Relaxed surfaces of Sc2Mg2Ru (I4/mmm)

Miller indices refer to the conventional cell with roughly a = 3.2 Å, c = 19.2 Å. A slab's termination, or an adsorbate's site, needn't be the most stable one. Unless it was free, the lattice is the bulk crystal's, which may come from another functional.

A (001) slab (4 Mg, 2 Ru and 4 Sc atoms), relaxed in r2SCAN:
10
Lattice="3.2454 0 0 0 3.2454 0 0 0 32.415" pbc="T T F"
Mg 0 0 7.489
Sc 1.623 1.623 9.784
Ru 0 0 11.308
Sc 1.623 1.623 12.828
Mg 0 0 15.171
Mg 1.623 1.623 17.244
Sc 0 0 19.587
Ru 1.623 1.623 21.107
Sc 0 0 22.631
Mg 1.623 1.623 24.926
